Relaxed crystal structures

Tb4Pd4Tl2H (Amm2), no spin, relaxed in r2SCAN:
{"group": "Amm2", "cell": {"a": 3.69, "b": 10.983, "c": 11.075}, "sites": [["Tb", "2a", 0, 0, 0], ["Tb", "2a", 0, 0, 0.3424], ["Tb", "4d", 0, 0.1752, 0.6628], ["Pd", "2b", 0.5, 0, 0.5386], ["Pd", "2b", 0.5, 0, 0.7929], ["Pd", "4e", 0.5, 0.1259, 0.1693], ["Tl", "4e", 0.5, 0.2499, 0.9169], ["H", "2a", 0, 0, 0.7893]]}

Tb4Mg2Pd4H (Amm2), no spin, relaxed in r2SCAN:
{"group": "Amm2", "cell": {"a": 3.808, "b": 10.845, "c": 10.903}, "sites": [["Tb", "2a", 0, 0, 0], ["Tb", "2a", 0, 0, 0.3343], ["Tb", "4d", 0, 0.1703, 0.6589], ["Mg", "4e", 0.5, 0.2492, 0.9118], ["Pd", "2b", 0.5, 0, 0.5292], ["Pd", "2b", 0.5, 0, 0.7938], ["Pd", "4e", 0.5, 0.131, 0.1649], ["H", "2a", 0, 0, 0.7905]]}

Tb2MgPd2 (P4/mbm), relaxed in BEEF-vdW:
{"group": "P4/mbm", "cell": {"a": 7.725, "c": 3.851}, "sites": [["Tb", "4g", 0.1687, 0.6687, 0], ["Mg", "2b", 0, 0, 0.5], ["Pd", "4h", 0.3675, 0.8675, 0.5]]}

TbPdTl (P-62m), relaxed in BEEF-vdW:
{"group": "P-62m", "cell": {"a": 7.97, "c": 3.797}, "sites": [["Tb", "3f", 0.4017, 0, 0], ["Pd", "1a", 0, 0, 0], ["Pd", "2d", "1/3", "2/3", 0.5], ["Tl", "3g", 0.7311, 0, 0.5]]}

DyPdGa (Pnma), relaxed in r2SCAN:
{"group": "Pnma", "cell": {"a": 6.925, "b": 4.45, "c": 7.547}, "sites": [["Dy", "4c", 0.0175, 0.25, 0.2001], ["Pd", "4c", 0.2851, 0.25, 0.9065], ["Ga", "4c", 0.1791, 0.25, 0.578]]}
